Relaxed structures: Fm-3m YB12(111) on Pm-3m NiAl(111)

4 cells of YB12(111) on 7 of NiAl(111), with [01-1] along [2-31]; the film is strained by +1.0% and +1.0% in the plane and −0.1% along its normal. The learned potential PET-MAD placed the film on the substrate, for up to three pairs of terminations. DFT then relaxed up to 6 Å on each side of the interface, with the rest of the substrate held and the rest of the film rigid, and the same atoms of each slab alone.

The strained slab of Fm-3m YB12(111) alone (144 B and 12 Y atoms), relaxed in r2SCAN+rVV10:
156
Lattice="-2.0204 10.4982 0 -8.0815 -6.9988 0 0 0 25.6" pbc="T T F"
B -6.371 -4.385 7.08
B -5.158 -3.338 7.086
B -6.674 -2.812 7.086
B -2.33 -0.885 7.08
B -1.118 0.161 7.086
B -2.633 0.687 7.086
B -7.381 0.865 7.081
B -6.168 1.911 7.085
B -7.684 2.437 7.086
B -3.34 4.364 7.081
B -2.128 5.41 7.086
B -3.644 5.936 7.086
Y -5.054 -0.583 7.563
Y -1.013 2.916 7.563
Y -6.064 4.666 7.563
Y -2.023 8.165 7.563
B -8.069 -6.614 8.27
B -6.746 -5.467 8.273
B -4.028 -3.115 8.27
B -2.705 -1.967 8.273
B -7.425 -1.937 8.27
B -9.079 -1.365 8.27
B -7.756 -0.217 8.273
B -3.384 1.562 8.27
B -5.038 2.134 8.27
B -8.435 3.312 8.27
B -3.715 3.282 8.273
B -4.394 6.811 8.27
B -7.423 -4.649 9.726
B -7.752 -2.94 9.723
B -4.733 -2.318 9.718
B -6.378 -1.748 9.718
B -3.382 -1.149 9.726
B -6.718 0.005 9.726
B -8.433 0.6 9.726
B -3.711 0.559 9.724
B -5.402 1.145 9.724
B -0.692 1.181 9.719
B -2.337 1.751 9.718
B -8.762 2.309 9.724
B -5.743 2.931 9.718
B -7.388 3.501 9.718
B -2.677 3.505 9.727
B -4.393 4.1 9.726
B -1.362 4.644 9.724
B -7.728 5.255 9.727
B -4.721 5.808 9.724
B -6.413 6.394 9.724
B -1.702 6.431 9.718
B -3.348 7.001 9.718
B -3.687 8.754 9.727
B -2.372 9.893 9.724
B -7.756 -5.631 11.188
B -8.427 -2.154 11.185
B -3.716 -2.132 11.188
B -7.061 -0.976 11.188
B -8.767 -0.383 11.188
B -4.387 1.345 11.185
B -3.021 2.523 11.188
B -9.438 3.095 11.185
B -4.726 3.117 11.188
B -8.071 4.273 11.188
B -5.397 6.594 11.185
B -4.031 7.772 11.188
Y -6.065 -3.502 11.875
Y -2.025 -0.003 11.875
Y -7.075 1.747 11.875
Y -3.035 5.246 11.875
B -8.412 -4.87 12.573
B -8.757 -3.103 12.575
B -4.371 -1.371 12.573
B -6.076 -0.787 12.574
B -9.422 0.379 12.573
B -4.716 0.397 12.575
B -9.767 2.146 12.575
B -2.035 2.713 12.574
B -5.381 3.878 12.573
B -7.086 4.463 12.574
B -5.726 5.646 12.575
B -3.045 7.962 12.574
B -7.388 -4.675 14.034
B -7.734 -2.904 14.037
B -4.714 -2.357 14.035
B -6.421 -1.769 14.037
B -3.347 -1.176 14.034
B -6.759 0.004 14.034
B -8.398 0.574 14.034
B -3.693 0.596 14.037
B -0.673 1.143 14.035
B -5.397 1.189 14.034
B -2.38 1.73 14.037
B -8.744 2.345 14.037
B -5.724 2.893 14.035
B -7.431 3.48 14.037
B -2.718 3.504 14.034
B -4.357 4.073 14.034
B -1.356 4.688 14.034
B -7.769 5.253 14.034
B -4.704 5.845 14.037
B -6.407 6.438 14.034
B -1.683 6.392 14.035
B -3.391 6.979 14.037
B -3.729 8.753 14.034
B -2.367 9.937 14.034
B -8.078 -3.876 15.506
B -5.391 -1.546 15.465
B -4.037 -0.377 15.506
B -5.726 0.21 15.504
B -9.088 1.373 15.506
B -1.35 1.953 15.465
B -6.401 3.703 15.465
B -1.685 3.709 15.504
B -5.047 4.872 15.506
B -6.736 5.459 15.504
B -2.36 7.202 15.465
B -2.695 8.958 15.504
Y -8.098 -1.197 16.148
Y -4.057 2.302 16.148
Y -9.108 4.052 16.148
Y -5.067 7.551 16.148
B -5.729 -2.529 16.804
B -1.688 0.971 16.804
B -6.739 2.72 16.804
B -2.699 6.22 16.804
B -5.353 -4.239 16.913
B -7.08 -3.642 16.913
B -1.312 -0.74 16.913
B -3.039 -0.143 16.913
B -6.363 1.01 16.913
B -8.091 1.607 16.913
B -2.322 4.51 16.913
B -4.05 5.107 16.913
B -4.752 -2.681 18.231
B -6.599 -2.046 18.224
B -0.711 0.819 18.231
B -2.559 1.454 18.224
B -5.762 2.568 18.231
B -7.61 3.203 18.224
B -1.722 6.068 18.231
B -3.569 6.703 18.224
B -7.484 -4.911 18.295
B -3.444 -1.412 18.295
B -6.841 -0.235 18.289
B -8.495 0.338 18.295
B -2.8 3.264 18.289
B -4.454 3.837 18.295
B -7.851 5.014 18.289
B -3.81 8.513 18.289
B -7.873 -3.2 18.514
B -3.832 0.299 18.514
B -5.477 0.869 18.513
B -8.883 2.049 18.514
B -1.436 4.369 18.513
B -4.842 5.548 18.514
B -6.487 6.118 18.513
B -2.446 9.618 18.513
